Relaxed structures from a DFT study of an adatom of Y on free-standing monolayer 2H-WS2

They can include metastable forms and reference structures, such as a clean host or a free molecule. Learned potentials proposed many of the starting structures, and made any amorphous part.

A slab (S72W36Y, charge +1, net moment 2 μB), relaxed in HSE06:
109
Lattice="18.9535 0 0 -9.4768 16.4142 0 0 0 19" pbc="T T F"
S 0 1.827 7.04
S 3.164 1.827 7.018
S 6.317 1.827 7.021
S 9.477 1.826 7.017
S 12.637 1.827 7.021
S 15.79 1.827 7.018
S -1.581 4.565 7.021
S 1.581 4.565 7.021
S 4.74 4.558 7.021
S 7.898 4.561 7.017
S 11.056 4.561 7.017
S 14.214 4.558 7.021
S -3.16 7.297 7.017
S 0 7.294 7.02
S 3.16 7.297 7.017
S 6.319 7.295 7.017
S 9.477 7.296 7.017
S 12.634 7.295 7.017
S -4.738 10.031 7.017
S -1.58 10.032 7.016
S 1.58 10.032 7.016
S 4.739 10.03 7.017
S 7.9 10.032 7.021
S 11.054 10.032 7.021
S -6.315 12.764 7.021
S -3.161 12.768 7.02
S 0 12.768 7.016
S 3.161 12.768 7.02
S 6.315 12.763 7.021
S 9.477 12.762 7.018
S -7.896 15.502 7.04
S -4.733 15.502 7.021
S -1.578 15.504 7.017
S 1.579 15.504 7.017
S 4.733 15.502 7.021
S 7.896 15.502 7.04
W 0 0.001 8.588
W 3.173 0.012 8.583
W 6.323 0.002 8.578
W 9.477 0.002 8.576
W 12.631 0.002 8.578
W 15.781 0.012 8.583
W 1.596 2.743 8.583
W 4.74 2.737 8.585
W 7.899 2.738 8.577
W 11.055 2.738 8.577
W 14.214 2.737 8.585
W 17.358 2.743 8.583
W -3.162 5.476 8.578
W 0 5.472 8.58
W 3.162 5.476 8.578
W 6.32 5.472 8.577
W 9.477 5.472 8.576
W 12.634 5.472 8.577
W -4.739 8.207 8.576
W -1.58 8.209 8.576
W 1.58 8.209 8.576
W 4.739 8.207 8.576
W 7.898 8.206 8.577
W 11.055 8.206 8.577
W -6.316 10.939 8.578
W -3.158 10.942 8.576
W 0 10.944 8.575
W 3.159 10.942 8.576
W 6.316 10.939 8.578
W 9.477 10.943 8.585
W -4.739 13.68 8.58
W -1.578 13.68 8.576
W 1.578 13.68 8.576
W 4.739 13.68 8.58
W 7.901 13.662 8.582
W 11.053 13.662 8.583
S 3.161 1.826 10.148
S 6.324 1.825 10.138
S 9.477 1.825 10.135
S 12.63 1.825 10.138
S 15.793 1.826 10.148
S -1.587 4.571 10.14
S 1.587 4.571 10.14
S 4.742 4.565 10.138
S 7.899 4.561 10.136
S 11.055 4.561 10.136
S 14.212 4.565 10.138
S -3.16 7.3 10.136
S 0 7.299 10.135
S 3.16 7.3 10.135
S 6.319 7.296 10.135
S 9.477 7.294 10.136
S 12.635 7.296 10.135
S -4.736 10.029 10.136
S -1.578 10.032 10.134
S 1.579 10.032 10.134
S 4.736 10.029 10.135
S 7.895 10.026 10.138
S 11.059 10.026 10.138
S -6.312 12.756 10.139
S -3.156 12.766 10.135
S 0 12.766 10.134
S 3.157 12.766 10.135
S 6.313 12.756 10.139
S 9.477 12.765 10.148
S -4.725 15.504 10.139
S -1.575 15.502 10.135
S 1.575 15.502 10.135
S 4.725 15.504 10.139
S 0 1.849 10.157
S -7.876 15.491 10.157
S 7.876 15.491 10.157
Y -0.001 0.001 11.984

A slab (S72W36Y, net moment 3 μB), relaxed in HSE06:
109
Lattice="18.9535 0 0 -9.4768 16.4142 0 0 0 19" pbc="T T F"
S 0 1.81 7.006
S 3.163 1.826 6.971
S 6.316 1.826 6.977
S 9.477 1.824 6.974
S 12.638 1.826 6.977
S 15.791 1.826 6.971
S -1.58 4.557 6.981
S 1.581 4.557 6.981
S 4.739 4.557 6.977
S 7.898 4.56 6.973
S 11.056 4.56 6.973
S 14.215 4.557 6.978
S -3.159 7.295 6.975
S 0 7.289 6.98
S 3.159 7.295 6.975
S 6.318 7.295 6.974
S 9.477 7.295 6.974
S 12.635 7.295 6.974
S -4.738 10.031 6.975
S -1.579 10.031 6.976
S 1.58 10.031 6.976
S 4.739 10.031 6.975
S 7.9 10.032 6.978
S 11.054 10.032 6.978
S -6.32 12.767 6.98
S -3.164 12.769 6.979
S 0 12.766 6.976
S 3.164 12.769 6.98
S 6.321 12.767 6.981
S 9.477 12.762 6.971
S -7.909 15.509 7.006
S -4.74 15.504 6.98
S -1.58 15.502 6.975
S 1.58 15.502 6.975
S 4.74 15.504 6.981
S 7.909 15.509 7.006
W 3.165 0.021 8.539
W 6.322 0.002 8.534
W 9.477 0 8.533
W 12.632 0.002 8.534
W 15.788 0.02 8.54
W 1.6 2.73 8.539
W 4.737 2.735 8.539
W 7.899 2.737 8.533
W 11.055 2.737 8.533
W 14.217 2.735 8.539
W 17.353 2.73 8.54
W 0 5.465 8.539
W 3.162 5.474 8.535
W 6.32 5.472 8.533
W 9.477 5.471 8.532
W 12.634 5.471 8.533
W 15.791 5.474 8.535
W -4.739 8.207 8.533
W -1.58 8.207 8.534
W 1.58 8.207 8.534
W 4.739 8.207 8.533
W 7.898 8.205 8.533
W 11.055 8.205 8.533
W -3.159 10.942 8.534
W 0 10.943 8.534
W 3.159 10.942 8.534
W 6.318 10.939 8.535
W 9.477 10.945 8.539
W 12.636 10.939 8.535
W -4.744 13.681 8.539
W -1.579 13.679 8.534
W 1.579 13.679 8.534
W 4.744 13.682 8.539
W 7.912 13.663 8.54
W 11.042 13.663 8.54
W 0 0 8.581
S 0 1.849 10.149
S 3.162 1.826 10.116
S 6.322 1.825 10.093
S 9.477 1.825 10.091
S 12.631 1.825 10.093
S 15.791 1.826 10.116
S -1.588 4.564 10.096
S 1.588 4.564 10.096
S 4.742 4.562 10.093
S 7.899 4.56 10.091
S 11.055 4.56 10.091
S 14.212 4.562 10.094
S -3.16 7.297 10.092
S 0 7.294 10.092
S 3.16 7.297 10.092
S 6.319 7.295 10.091
S 9.477 7.293 10.091
S 12.635 7.295 10.091
S -4.737 10.029 10.092
S -1.579 10.031 10.093
S 1.579 10.031 10.093
S 4.737 10.029 10.092
S 7.896 10.026 10.094
S 11.057 10.026 10.094
S -6.318 12.757 10.096
S -3.16 12.767 10.092
S 0 12.766 10.093
S 3.16 12.767 10.092
S 6.319 12.757 10.097
S 9.477 12.763 10.116
S -7.875 15.49 10.149
S -4.73 15.508 10.096
S -1.577 15.502 10.092
S 1.577 15.502 10.092
S 4.73 15.508 10.096
S 7.875 15.49 10.149
Y 0 0 12.029

A slab (S72W36Y, net moment 1 μB), relaxed in HSE06:
109
Lattice="18.9535 0 0 -9.4768 16.4142 0 0 0 19" pbc="T T F"
S 3.158 1.824 6.947
S 1.579 4.559 6.948
S 4.738 4.56 6.946
S 6.317 7.297 6.949
S -0.004 1.825 6.957
S 6.321 1.825 6.953
S 9.476 1.821 6.957
S 12.637 1.803 6.999
S 15.797 1.822 6.96
S -1.579 4.555 6.956
S 7.898 4.556 6.952
S 11.058 4.551 6.963
S 14.215 4.55 6.966
S -3.158 7.293 6.952
S 0.001 7.296 6.951
S 3.159 7.297 6.95
S 9.477 7.294 6.95
S 12.636 7.288 6.955
S -4.737 10.031 6.95
S -1.576 10.033 6.955
S 1.584 10.034 6.961
S 4.734 10.035 6.962
S 7.894 10.034 6.955
S 11.055 10.031 6.951
S -6.318 12.768 6.95
S -3.15 12.771 6.957
S 0.008 12.769 6.969
S 3.16 12.77 6.975
S 6.31 12.77 6.972
S 9.468 12.771 6.959
S -7.901 15.503 6.952
S -4.737 15.503 6.95
S -1.569 15.507 6.965
S 1.601 15.507 7.003
S 4.719 15.507 7.006
S 7.888 15.507 6.969
W 0.004 0.003 8.516
W 3.159 0.002 8.507
W 6.314 0.002 8.512
W 9.474 0.018 8.53
W 15.798 0.019 8.532
W -1.579 2.736 8.52
W 1.582 2.737 8.508
W 4.736 2.737 8.506
W 7.897 2.736 8.515
W 11.036 2.728 8.527
W 14.237 2.727 8.529
W -3.155 5.473 8.514
W 0.003 5.472 8.509
W 3.159 5.471 8.506
W 6.316 5.472 8.506
W 9.473 5.473 8.511
W 12.636 5.468 8.52
W -4.738 8.207 8.51
W -1.579 8.206 8.51
W 1.58 8.203 8.512
W 4.738 8.203 8.511
W 7.897 8.206 8.509
W 11.056 8.207 8.509
W -6.318 10.943 8.508
W -3.159 10.943 8.511
W 0.001 10.938 8.52
W 3.159 10.942 8.526
W 6.318 10.939 8.521
W 9.477 10.943 8.512
W -7.897 13.679 8.511
W -4.738 13.679 8.509
W -1.574 13.68 8.523
W 1.584 13.662 8.543
W 4.734 13.663 8.545
W 7.892 13.68 8.527
W 12.635 0.002 8.584
S 0.008 1.828 10.073
S 3.16 1.825 10.066
S 6.311 1.828 10.069
S 9.465 1.831 10.101
S 15.807 1.831 10.105
S 12.634 1.859 10.144
S -1.573 4.565 10.073
S 1.583 4.56 10.066
S 4.737 4.56 10.064
S 7.891 4.564 10.069
S 11.046 4.568 10.076
S 14.224 4.567 10.078
S -3.158 7.298 10.069
S 0 7.293 10.069
S 3.159 7.29 10.068
S 6.318 7.292 10.068
S 9.476 7.297 10.067
S 12.635 7.298 10.069
S -4.74 10.031 10.067
S -1.584 10.026 10.071
S 1.578 10.02 10.078
S 4.74 10.019 10.079
S 7.902 10.025 10.072
S 11.058 10.031 10.068
S -6.317 12.766 10.067
S -3.162 12.766 10.07
S -0.013 12.75 10.089
S 3.158 12.752 10.11
S 6.331 12.75 10.092
S 9.481 12.766 10.073
S -7.893 15.503 10.069
S -4.742 15.503 10.067
S -1.593 15.507 10.08
S 1.553 15.476 10.138
S 4.763 15.476 10.143
S 7.91 15.507 10.084
Y 12.637 0.053 12.054

A slab (S72W36Y, charge -1), relaxed in r2SCAN+rVV10:
109
Lattice="19.0199 0 0 -9.5099 16.4717 0 0 0 19" pbc="T T F"
S -0.005 1.82 7.212
S 3.168 1.821 7.184
S 6.342 1.821 7.184
S 9.514 1.82 7.212
S -1.594 4.575 7.211
S 1.581 4.572 7.175
S 4.755 4.57 7.168
S 7.928 4.572 7.175
S 11.104 4.576 7.211
S -3.177 7.304 7.204
S -0.008 7.322 7.184
S 3.167 7.321 7.168
S 6.343 7.321 7.168
S 9.517 7.322 7.183
S 12.687 7.304 7.203
S -4.755 10.06 7.198
S -1.588 10.067 7.193
S 1.579 10.07 7.184
S 4.755 10.068 7.176
S 7.93 10.07 7.184
S 11.098 10.067 7.192
S -6.345 12.813 7.198
S -3.165 12.813 7.198
S 0.01 12.823 7.205
S 3.165 12.817 7.213
S 6.345 12.817 7.212
S 9.499 12.824 7.205
S -7.943 15.557 7.205
S -4.755 15.551 7.192
S -1.568 15.557 7.204
S 12.669 1.834 7.276
S 15.861 1.834 7.276
S 14.265 4.498 7.281
S 4.755 15.545 7.279
S 1.652 15.592 7.283
S 7.858 15.592 7.283
W 4.755 2.744 8.737
W 3.173 5.491 8.731
W 6.336 5.491 8.73
W 1.585 8.234 8.737
W 4.755 8.229 8.731
W 7.925 8.234 8.737
W 0.01 0.008 8.786
W 9.5 0.008 8.786
W 1.594 2.748 8.751
W 7.915 2.748 8.75
W -1.535 2.774 8.795
W 11.045 2.774 8.794
W -3.156 5.494 8.785
W 0.009 5.496 8.751
W 9.501 5.496 8.75
W 12.666 5.495 8.785
W -1.589 8.236 8.756
W 11.099 8.236 8.755
W 14.265 8.232 8.766
W -6.339 10.981 8.757
W -3.171 10.98 8.758
W -0.004 10.982 8.756
W 3.169 10.968 8.752
W 6.341 10.968 8.751
W 9.513 10.982 8.756
W -4.755 13.724 8.758
W -1.583 13.726 8.767
W 1.588 13.71 8.788
W 4.755 13.666 8.796
W 7.922 13.71 8.788
W 11.093 13.726 8.767
W -6.341 16.466 8.756
W -3.169 16.466 8.756
W 12.772 0.054 8.853
W 15.758 0.054 8.853
W 14.265 2.636 8.85
S 0.053 1.835 10.343
S 3.182 1.833 10.308
S 6.328 1.833 10.308
S 9.456 1.836 10.343
S -1.553 4.619 10.343
S 1.603 4.585 10.308
S 4.755 4.578 10.293
S 7.906 4.585 10.308
S 11.062 4.619 10.343
S 14.265 4.558 10.344
S -3.168 7.332 10.335
S 0.01 7.328 10.308
S 3.173 7.317 10.294
S 6.337 7.317 10.293
S 9.5 7.328 10.308
S 12.677 7.332 10.335
S 4.755 10.042 10.309
S -4.755 10.067 10.322
S -1.586 10.065 10.32
S 1.582 10.051 10.309
S 7.928 10.051 10.308
S 11.096 10.065 10.319
S -6.338 12.809 10.322
S -3.172 12.809 10.322
S -0.01 12.801 10.337
S 3.149 12.759 10.345
S 6.361 12.759 10.345
S 9.52 12.8 10.336
S -7.913 15.552 10.336
S -4.755 15.555 10.319
S -1.597 15.552 10.336
S 1.599 15.563 10.347
S 7.911 15.562 10.347
S 12.475 1.949 10.561
S 16.054 1.948 10.561
S 4.755 15.318 10.565
Y 14.264 0.916 11.832

A slab (S72W36Y, charge -1, net moment 4 μB), relaxed in r2SCAN+rVV10:
109
Lattice="19.0199 0 0 -9.5099 16.4717 0 0 0 19" pbc="T T F"
S 0.001 1.825 6.993
S 3.173 1.831 6.964
S 6.34 1.828 6.97
S 9.511 1.829 6.967
S 12.681 1.829 6.971
S 15.847 1.829 6.965
S -1.587 4.576 6.972
S 1.588 4.576 6.971
S 4.756 4.573 6.971
S 7.925 4.574 6.967
S 11.095 4.573 6.967
S 14.266 4.573 6.971
S -3.169 7.318 6.97
S 0.001 7.316 6.974
S 3.17 7.319 6.969
S 6.341 7.318 6.968
S 9.511 7.319 6.968
S 12.68 7.318 6.969
S -4.753 10.064 6.969
S -1.585 10.064 6.97
S 1.585 10.063 6.969
S 4.755 10.064 6.969
S 7.926 10.064 6.971
S 11.095 10.063 6.971
S -6.339 12.805 6.969
S -3.172 12.81 6.972
S 0.001 12.809 6.969
S 3.173 12.81 6.972
S 6.34 12.805 6.971
S 9.511 12.806 6.964
S -7.928 15.555 6.992
S -4.751 15.556 6.97
S -1.585 15.554 6.968
S 1.585 15.553 6.968
S 4.752 15.556 6.969
S 7.928 15.557 6.992
W 3.183 0.012 8.533
W 6.344 -0.002 8.53
W 9.51 -0.001 8.528
W 15.836 0.01 8.533
W 1.603 2.749 8.534
W 4.754 2.742 8.532
W 7.927 2.745 8.528
W 11.094 2.745 8.528
W 14.266 2.743 8.533
W 17.418 2.747 8.534
W -3.172 5.491 8.532
W 0.002 5.484 8.534
W 3.173 5.492 8.531
W 6.343 5.489 8.529
W 9.51 5.488 8.528
W 12.678 5.489 8.529
W -4.755 8.233 8.53
W -1.585 8.235 8.531
W 1.586 8.235 8.531
W 4.756 8.233 8.529
W 7.926 8.232 8.529
W 11.095 8.232 8.529
W -6.338 10.976 8.53
W -3.168 10.978 8.53
W 0.001 10.979 8.53
W 3.169 10.978 8.53
W 6.339 10.975 8.53
W 9.51 10.98 8.532
W -4.759 13.725 8.532
W -1.583 13.724 8.53
W 1.584 13.724 8.53
W 4.758 13.727 8.533
W 7.931 13.707 8.533
W 11.092 13.705 8.533
W 3.167 16.47 8.53
W -9.51 16.47 8.55
S 3.173 1.83 10.106
S 6.345 1.828 10.09
S 9.511 1.829 10.089
S 12.676 1.829 10.09
S 15.847 1.828 10.106
S 0.002 1.851 10.122
S -1.592 4.581 10.097
S 1.594 4.581 10.097
S 4.759 4.576 10.091
S 7.926 4.574 10.089
S 11.094 4.573 10.089
S 14.263 4.576 10.092
S -3.17 7.32 10.091
S 0.001 7.319 10.091
S 3.171 7.321 10.091
S 6.342 7.317 10.089
S 9.511 7.317 10.089
S 12.679 7.318 10.09
S -4.752 10.063 10.091
S -1.584 10.065 10.092
S 1.585 10.064 10.092
S 4.755 10.063 10.09
S 7.924 10.06 10.091
S 11.096 10.06 10.091
S -6.337 12.799 10.096
S -3.169 12.809 10.089
S 0.001 12.809 10.091
S 3.17 12.809 10.089
S 6.338 12.799 10.095
S 9.511 12.807 10.105
S -7.905 15.541 10.119
S 7.904 15.543 10.12
S -4.745 15.558 10.095
S -1.583 15.555 10.09
S 1.583 15.553 10.09
S 4.745 15.558 10.096
Y 9.511 16.466 12.036

A slab (S72W36Y, charge -1, net moment 2 μB), relaxed in r2SCAN+rVV10:
109
Lattice="19.0199 0 0 -9.5099 16.4717 0 0 0 19" pbc="T T F"
S -0.001 1.823 7.117
S 3.171 1.824 7.094
S 6.343 1.825 7.096
S 9.518 1.823 7.121
S -1.592 4.578 7.117
S 1.584 4.575 7.087
S 4.755 4.573 7.084
S 7.927 4.574 7.093
S 11.101 4.578 7.122
S -3.179 7.3 7.118
S -0.005 7.324 7.094
S 3.168 7.321 7.084
S 6.343 7.321 7.086
S 9.516 7.323 7.1
S 12.685 7.306 7.115
S -4.756 10.059 7.11
S -1.589 10.065 7.103
S 1.581 10.07 7.096
S 4.756 10.067 7.092
S 7.932 10.068 7.099
S 11.097 10.066 7.106
S -6.346 12.813 7.109
S -3.167 12.813 7.107
S 0.01 12.822 7.117
S 3.168 12.82 7.119
S 6.347 12.814 7.12
S 9.501 12.822 7.115
S -7.947 15.559 7.117
S -4.758 15.553 7.103
S -1.57 15.559 7.118
S 12.692 1.82 7.21
S 15.868 1.84 7.16
S 14.258 4.493 7.201
S 1.633 15.583 7.182
S 4.753 15.57 7.21
S 7.85 15.592 7.2
W 3.174 5.492 8.646
W 6.335 5.493 8.649
W 4.755 8.229 8.648
W 0.001 0.011 8.697
W 3.167 -0.001 8.666
W 9.505 0.006 8.701
W 4.755 2.746 8.652
W 7.918 2.746 8.663
W -1.545 2.769 8.69
W 1.598 2.75 8.66
W 11.056 2.775 8.694
W -3.16 5.486 8.698
W 0.011 5.499 8.66
W 9.502 5.497 8.666
W 12.66 5.499 8.7
W -1.587 8.233 8.666
W 1.586 8.235 8.651
W 7.924 8.234 8.655
W 11.1 8.236 8.67
W 14.263 8.231 8.679
W -6.339 10.981 8.67
W -3.172 10.982 8.668
W -0.002 10.978 8.666
W 3.168 10.973 8.662
W 6.343 10.969 8.664
W 9.514 10.985 8.67
W -4.755 13.724 8.668
W -1.585 13.725 8.677
W 1.589 13.717 8.701
W 4.762 13.674 8.692
W 7.923 13.703 8.699
W 11.091 13.726 8.678
W -3.173 16.47 8.666
W 12.703 0.012 8.792
W 15.78 0.094 8.781
W 14.312 2.638 8.781
S 3.181 1.834 10.222
S 6.33 1.833 10.222
S 1.6 4.584 10.219
S 4.754 4.578 10.211
S 7.909 4.583 10.221
S -3.166 7.327 10.244
S 0.009 7.327 10.222
S 3.172 7.318 10.211
S 6.336 7.318 10.212
S 9.501 7.328 10.225
S 4.754 10.047 10.22
S -4.755 10.067 10.233
S -1.586 10.063 10.228
S 1.584 10.055 10.221
S 7.928 10.054 10.225
S 11.096 10.066 10.232
S -6.338 12.81 10.233
S -3.173 12.809 10.233
S -0.011 12.797 10.243
S -7.917 15.556 10.243
S -4.758 15.556 10.228
S -1.602 15.553 10.244
S 0.048 1.841 10.25
S 9.469 1.841 10.254
S -1.551 4.611 10.251
S 11.063 4.61 10.256
S 14.264 4.567 10.268
S 12.677 7.335 10.252
S 3.16 12.769 10.253
S 6.355 12.765 10.254
S 9.521 12.801 10.251
S 1.557 15.539 10.291
S 7.917 15.559 10.267
S 12.517 1.896 10.429
S 4.73 15.377 10.427
S 16.039 1.94 10.454
Y 14.29 0.924 11.916

A slab (S72W36Y, charge -1), relaxed in r2SCAN+rVV10:
109
Lattice="19.0199 0 0 -9.5099 16.4717 0 0 0 19" pbc="T T F"
S 3.149 1.819 7.046
S 6.326 1.831 7.023
S 9.502 1.826 7.003
S 12.676 1.829 7.001
S 15.819 1.835 6.951
S -1.584 4.558 7.004
S 1.587 4.563 7.025
S 4.75 4.563 7.023
S 7.916 4.57 7.005
S 11.085 4.57 6.991
S 14.257 4.568 6.99
S -3.169 7.32 6.984
S 0.003 7.313 7.002
S 3.17 7.316 7.012
S 6.333 7.315 7.004
S 9.501 7.314 6.993
S 12.673 7.316 6.987
S -4.756 10.066 6.986
S -1.582 10.068 6.995
S 1.59 10.067 7.004
S 4.755 10.069 7.005
S 7.922 10.062 7.004
S 11.085 10.063 6.993
S -6.355 12.818 7.006
S -3.176 12.817 7.002
S 0.003 12.814 7.003
S 3.187 12.82 7.014
S 6.362 12.822 7.024
S 9.498 12.789 6.97
S -4.768 15.564 7.027
S -1.59 15.558 7.011
S 1.588 15.554 7.003
S 4.779 15.568 7.022
S 0.001 1.797 7.065
S -7.953 15.574 7.067
S 7.954 15.574 7.06
W 15.839 5.493 8.547
W 14.262 8.233 8.546
W 9.514 -0.001 8.568
W 12.677 0.003 8.564
W 15.873 0.089 8.567
W 4.742 2.738 8.592
W 7.926 2.745 8.572
W 11.086 2.747 8.561
W 14.271 2.739 8.564
W 17.353 2.696 8.55
W 1.588 2.762 8.611
W 0.006 5.488 8.573
W 3.169 5.491 8.582
W 6.341 5.491 8.573
W 9.507 5.487 8.559
W 12.671 5.487 8.55
W -1.587 8.235 8.554
W 1.58 8.238 8.568
W 4.757 8.238 8.57
W 7.922 8.225 8.563
W 11.088 8.229 8.552
W -3.172 10.979 8.555
W 0.001 10.981 8.563
W 3.171 10.983 8.57
W 6.341 10.975 8.568
W 9.507 10.983 8.566
W 12.678 10.969 8.55
W -4.756 13.728 8.575
W -1.586 13.721 8.567
W 1.588 13.727 8.569
W 4.776 13.734 8.58
W 7.993 13.707 8.573
W 11.029 13.685 8.558
W -6.328 16.469 8.615
W -3.169 16.47 8.582
W 9.496 16.465 8.674
S 6.347 1.831 10.144
S 9.512 1.829 10.131
S 12.673 1.833 10.124
S -1.612 4.564 10.106
S 4.76 4.581 10.144
S 7.929 4.577 10.131
S 11.093 4.577 10.121
S 14.258 4.581 10.115
S -3.176 7.318 10.111
S -0.011 7.325 10.127
S 3.169 7.33 10.134
S 6.34 7.321 10.133
S 9.511 7.316 10.122
S 12.677 7.317 10.11
S -4.758 10.059 10.112
S -1.589 10.063 10.118
S 1.582 10.068 10.131
S 4.756 10.069 10.133
S 7.925 10.055 10.128
S 11.097 10.055 10.117
S -6.356 12.79 10.114
S -3.171 12.8 10.127
S 0.001 12.808 10.13
S 3.179 12.817 10.131
S 6.366 12.808 10.128
S -1.577 15.551 10.133
S 1.59 15.556 10.131
S 4.772 15.585 10.12
S 3.166 1.831 10.181
S 15.827 1.846 10.192
S -0.03 1.902 10.21
S 1.582 4.607 10.158
S 9.51 12.782 10.184
S -7.874 15.496 10.201
S -4.73 15.538 10.157
S 7.922 15.559 10.339
Y 0.064 0.055 12.049

A slab (S72W36Y, charge -1), relaxed in HSE06:
109
Lattice="18.9535 0 0 -9.4768 16.4142 0 0 0 19" pbc="T T F"
S -0.006 1.817 7.224
S 3.156 1.816 7.192
S 6.32 1.816 7.192
S 9.482 1.816 7.223
S -1.588 4.559 7.224
S 1.575 4.557 7.185
S 4.738 4.556 7.177
S 7.901 4.557 7.185
S 11.065 4.559 7.223
S -3.165 7.279 7.212
S -0.008 7.297 7.193
S 3.156 7.297 7.177
S 6.321 7.297 7.177
S 9.484 7.297 7.192
S 12.642 7.279 7.211
S -4.738 10.026 7.205
S -1.582 10.033 7.2
S 1.574 10.037 7.193
S 4.738 10.036 7.186
S 7.902 10.037 7.193
S 11.059 10.033 7.2
S -6.323 12.77 7.205
S -3.154 12.77 7.205
S 0.012 12.781 7.213
S 3.156 12.775 7.225
S 6.32 12.776 7.226
S 9.464 12.781 7.213
S -7.916 15.505 7.212
S -4.739 15.499 7.199
S -1.561 15.505 7.212
S 12.623 1.83 7.281
S 15.806 1.829 7.284
S 14.216 4.478 7.294
S 1.651 15.542 7.295
S 4.739 15.492 7.289
S 7.826 15.543 7.296
W 4.738 2.736 8.741
W 3.162 5.473 8.735
W 6.315 5.473 8.735
W 1.579 8.207 8.741
W 4.739 8.203 8.735
W 7.897 8.207 8.741
W 0.011 0.011 8.791
W 9.466 0.01 8.79
W 1.59 2.741 8.756
W 7.887 2.74 8.756
W -1.532 2.765 8.806
W 11.009 2.764 8.804
W -3.143 5.476 8.791
W 0.01 5.479 8.756
W 9.467 5.479 8.756
W 12.621 5.476 8.789
W -4.738 8.205 8.769
W -1.583 8.209 8.759
W 11.06 8.209 8.759
W -6.317 10.943 8.76
W -3.159 10.943 8.76
W -0.004 10.945 8.759
W 3.158 10.931 8.757
W 6.319 10.931 8.757
W 9.48 10.946 8.759
W 4.738 13.623 8.808
W -7.9 13.68 8.77
W -4.738 13.678 8.759
W -1.577 13.68 8.769
W 1.584 13.662 8.792
W 7.893 13.663 8.793
W -6.318 16.41 8.759
W -3.158 16.41 8.758
W 12.733 0.062 8.856
W 15.697 0.06 8.858
W 14.213 2.619 8.854
S 0.056 1.83 10.344
S 3.172 1.827 10.308
S 6.305 1.827 10.307
S 9.422 1.83 10.343
S 14.215 4.541 10.34
S -1.546 4.606 10.345
S 1.598 4.57 10.308
S 4.739 4.563 10.293
S 7.879 4.57 10.308
S 11.024 4.605 10.343
S -3.156 7.309 10.334
S 0.01 7.305 10.308
S 3.162 7.293 10.293
S 6.315 7.293 10.293
S 9.467 7.305 10.307
S 12.633 7.308 10.334
S -4.738 10.034 10.319
S -1.581 10.031 10.317
S 1.576 10.018 10.308
S 4.738 10.009 10.309
S 7.901 10.018 10.308
S 11.057 10.031 10.317
S 3.136 12.714 10.346
S 6.34 12.715 10.346
S -6.315 12.765 10.319
S -3.162 12.765 10.319
S -0.011 12.758 10.335
S 9.487 12.758 10.335
S -7.885 15.499 10.334
S -4.738 15.502 10.317
S -1.592 15.499 10.334
S 1.594 15.512 10.342
S 7.883 15.511 10.343
S 12.426 1.944 10.574
S 16.01 1.947 10.583
S 4.739 15.248 10.593
Y 14.218 0.908 11.823

A slab (S72W36Y, charge -1, net moment 2 μB), relaxed in HSE06:
109
Lattice="18.9535 0 0 -9.4768 16.4142 0 0 0 19" pbc="T T F"
S -0.006 1.814 7.131
S 3.158 1.815 7.099
S 6.324 1.816 7.101
S 9.492 1.817 7.136
S -1.59 4.559 7.131
S 1.575 4.557 7.09
S 4.739 4.556 7.083
S 7.904 4.557 7.097
S 11.064 4.561 7.136
S -3.169 7.272 7.127
S -0.007 7.298 7.098
S 3.157 7.297 7.083
S 6.323 7.297 7.086
S 9.486 7.299 7.105
S 12.642 7.278 7.127
S -4.739 10.024 7.119
S -1.583 10.031 7.11
S 1.576 10.04 7.1
S 4.74 10.037 7.096
S 7.906 10.036 7.105
S 11.059 10.032 7.114
S -6.324 12.769 7.119
S -3.153 12.77 7.117
S 0.015 12.783 7.129
S 3.161 12.782 7.136
S 6.324 12.772 7.136
S 9.465 12.78 7.128
S -7.922 15.505 7.127
S -4.739 15.498 7.11
S -1.558 15.507 7.13
S 12.652 1.815 7.235
S 15.815 1.835 7.171
S 14.207 4.468 7.221
S 1.637 15.535 7.207
S 4.74 15.521 7.235
S 7.814 15.54 7.222
W 4.74 2.736 8.648
W 3.162 5.472 8.64
W 6.314 5.473 8.643
W 1.581 8.208 8.648
W 4.738 8.202 8.643
W 0.001 0.009 8.706
W 6.316 -0.002 8.669
W 9.473 0.008 8.713
W 1.593 2.741 8.661
W 7.891 2.739 8.666
W -1.542 2.758 8.705
W 11.017 2.771 8.709
W -3.149 5.468 8.705
W 0.012 5.48 8.661
W 9.467 5.48 8.668
W 12.613 5.48 8.71
W -1.582 8.206 8.667
W 7.898 8.207 8.653
W 11.062 8.21 8.674
W 14.215 8.203 8.684
W -6.317 10.943 8.674
W -3.159 10.943 8.671
W -0.002 10.942 8.668
W 3.159 10.935 8.665
W 6.321 10.929 8.668
W 9.482 10.945 8.674
W 4.749 13.625 8.708
W -4.738 13.678 8.671
W -1.578 13.679 8.683
W 1.585 13.67 8.713
W 7.894 13.653 8.711
W 11.053 13.68 8.684
W -6.32 16.412 8.668
W 12.665 0.017 8.816
W 15.724 0.109 8.797
W 14.274 2.619 8.796
S 3.172 1.829 10.215
S 6.307 1.829 10.217
S 1.598 4.57 10.213
S 4.737 4.563 10.2
S 7.877 4.57 10.216
S -3.153 7.304 10.244
S 0.012 7.304 10.215
S 3.162 7.292 10.2
S 6.313 7.292 10.202
S 9.466 7.305 10.222
S -4.736 10.034 10.232
S -1.579 10.028 10.226
S 1.579 10.018 10.217
S 4.738 10.008 10.216
S 7.901 10.016 10.222
S 11.058 10.031 10.232
S -6.314 12.766 10.233
S -3.162 12.764 10.232
S -0.011 12.751 10.246
S -7.886 15.502 10.244
S -4.741 15.503 10.226
S -1.598 15.5 10.246
S 0.054 1.835 10.251
S 9.432 1.839 10.257
S -1.542 4.601 10.251
S 11.018 4.601 10.26
S 14.216 4.551 10.269
S 12.632 7.312 10.252
S 3.15 12.719 10.257
S 6.335 12.712 10.26
S 9.49 12.754 10.253
S 1.551 15.485 10.299
S 7.891 15.506 10.271
S 12.46 1.899 10.461
S 15.994 1.939 10.477
S 4.715 15.31 10.462
Y 14.237 0.921 11.917
